Relaxed crystal structures

CaZnSnN2 (P4/nmm), relaxed in r2SCAN:
{"group": "P4/nmm", "origin": 2, "cell": {"a": 3.811, "c": 12.426}, "sites": [["Ca", "2c", 0.25, 0.25, 0.1733], ["Zn", "2c", 0.25, 0.25, 0.4393], ["Sn", "2c", 0.25, 0.25, 0.6563], ["N", "4f", 0.75, 0.25, 0.0466]]}

CaZnSnN2 (R-3m), relaxed in r2SCAN:
{"group": "R-3m", "cell": {"a": 3.397, "c": 46.952}, "sites": [["Ca", "6c", 0, 0, 0.0642], ["Zn", "6c", 0, 0, 0.3512], ["Sn", "6c", 0, 0, 0.7896], ["N", "6c", 0, 0, 0.6975], ["N", "6c", 0, 0, 0.4301]]}

CaZnSnN2 (R3m), relaxed in r2SCAN:
{"group": "R3m", "cell": {"a": 3.348, "c": 23.201}, "sites": [["Ca", "3a", 0, 0, 0], ["Zn", "3a", 0, 0, 0.4263], ["Sn", "3a", 0, 0, 0.5432], ["N", "3a", 0, 0, 0.7259], ["N", "3a", 0, 0, 0.257]]}

CaZnSnN2 (P21/m), relaxed in r2SCAN:
{"group": "P2_1/m", "cell": {"a": 5.737, "b": 3.337, "c": 7.914, "beta": 103.99}, "sites": [["Ca", "2e", 0.2521, 0.25, -0.0035], ["Zn", "2e", 0.6821, 0.25, 0.3082], ["Sn", "2e", 0.7951, 0.25, 0.6561], ["N", "2e", 0.9904, 0.25, 0.2055], ["N", "2e", 0.5215, 0.25, 0.8012]]}

CaZnSnN2 (P21/m), relaxed in r2SCAN:
{"group": "P2_1/m", "cell": {"a": 11.529, "b": 3.337, "c": 7.937, "beta": 104.09}, "sites": [["Ca", "2e", 0.1233, 0.25, 0.0066], ["Ca", "2e", 0.3726, 0.75, 0.0077], ["Zn", "2e", 0.3303, 0.25, 0.3072], ["Zn", "2e", 0.0971, 0.75, 0.305], ["Sn", "2e", 0.4053, 0.25, 0.6545], ["Sn", "2e", 0.1411, 0.75, 0.6543], ["N", "2e", 0.4964, 0.25, 0.2011], ["N", "2e", 0.2413, 0.75, 0.1976], ["N", "2e", 0.2569, 0.25, 0.7918], ["N", "2e", 0.0107, 0.75, 0.7998]]}

CaZnSnN2 (P21/c), relaxed in r2SCAN:
{"group": "P2_1/a", "cell": {"a": 5.761, "b": 6.642, "c": 7.919, "beta": 104.05}, "sites": [["Ca", "4e", 0.2535, 0.1249, 0.0019], ["Zn", "4e", 0.6892, 0.1289, 0.3087], ["Sn", "4e", 0.8057, 0.1175, 0.6563], ["N", "4e", 0.9866, 0.1226, 0.1993], ["N", "4e", 0.5195, 0.1297, 0.795]]}

CaZnSnN2 (Pbca), relaxed in r2SCAN:
{"group": "Pbca", "cell": {"a": 6.638, "b": 5.757, "c": 15.356}, "sites": [["Ca", "8c", 0.1249, 0.2528, 0.001], ["Zn", "8c", 0.1288, 0.586, 0.1543], ["Sn", "8c", 0.1176, 0.5799, 0.328], ["N", "8c", 0.1225, 0.92, 0.0999], ["N", "8c", 0.1299, 0.9122, 0.3975]]}

CaZnSnN2 (R-3m), relaxed in r2SCAN:
{"group": "R-3m", "cell": {"a": 3.307, "c": 46.852}, "sites": [["Sn", "3a", 0, 0, 0], ["Sn", "3b", 0, 0, 0.5], ["Ca", "6c", 0, 0, 0.7256], ["Zn", "6c", 0, 0, 0.4403], ["N", "6c", 0, 0, 0.3589], ["N", "6c", 0, 0, 0.0924]]}

CaZnSnN2 (Pnma), relaxed in r2SCAN:
{"group": "Pbnm", "cell": {"a": 6.705, "b": 5.764, "c": 15.527}, "sites": [["Ca", "8d", 0.1249, 0.2638, 0.0054], ["Zn", "8d", 0.1384, 0.5972, 0.1703], ["Sn", "8d", 0.6161, 0.572, 0.1608], ["N", "8d", 0.1248, 0.922, 0.0975], ["N", "8d", 0.6366, 0.9039, 0.1009]]}

CaZnSnN2 (Pbcn), relaxed in r2SCAN:
{"group": "Pbcn", "cell": {"a": 15.36, "b": 6.637, "c": 5.758}, "sites": [["Ca", "4c", 0, 0.8773, 0.25], ["Ca", "4c", 0, 0.3728, 0.25], ["Zn", "8d", 0.1542, 0.8787, 0.5853], ["Sn", "8d", 0.3279, 0.8675, 0.5808], ["N", "8d", 0.1, 0.8726, 0.9198], ["N", "8d", 0.3976, 0.8795, 0.9128]]}
